Relaxed structures from a DFT study of a free-standing (001) film of 4 cation layers cut from monoclinic (P21/c) Hf0.5Zr0.5O2; Hf and Zr in alternate planes, bare

They can include metastable forms, forms that only their symmetry keeps from distorting, and reference structures, such as a clean host or a free molecule. Many lattices were held, and may come from another functional. Learned potentials proposed many of the starting structures, and made any amorphous part.

A film (4 Hf, 16 O and 4 Zr atoms), relaxed in r2SCAN+rVV10:
24
Lattice="5.1087 0 0 0 5.2076 0 0 0 24" pbc="T T F"
O 4.119 1.442 7.022
O 1.386 4.132 7.279
Hf 2.883 0.2 7.946
Zr 0.18 2.761 8.097
O 1.609 1.474 8.716
O 3.721 3.864 9.018
O 3.984 1.194 9.623
O 0.974 3.586 10.002
Hf 2.537 2.351 10.514
Zr 4.846 4.942 10.837
O 1.291 1.011 11.355
O 3.286 3.853 11.751
O 3.65 1.297 12.244
O 0.561 4.158 12.677
Hf 2.128 0.202 13.167
Zr 4.42 2.791 13.495
O 0.892 1.55 14.009
O 2.938 3.931 14.378
O 3.228 1.255 14.976
O 0.234 3.656 15.318
Hf 1.68 2.375 15.866
Zr 4.083 4.939 16.109
O 0.506 1.02 16.732
O 2.842 3.647 16.978
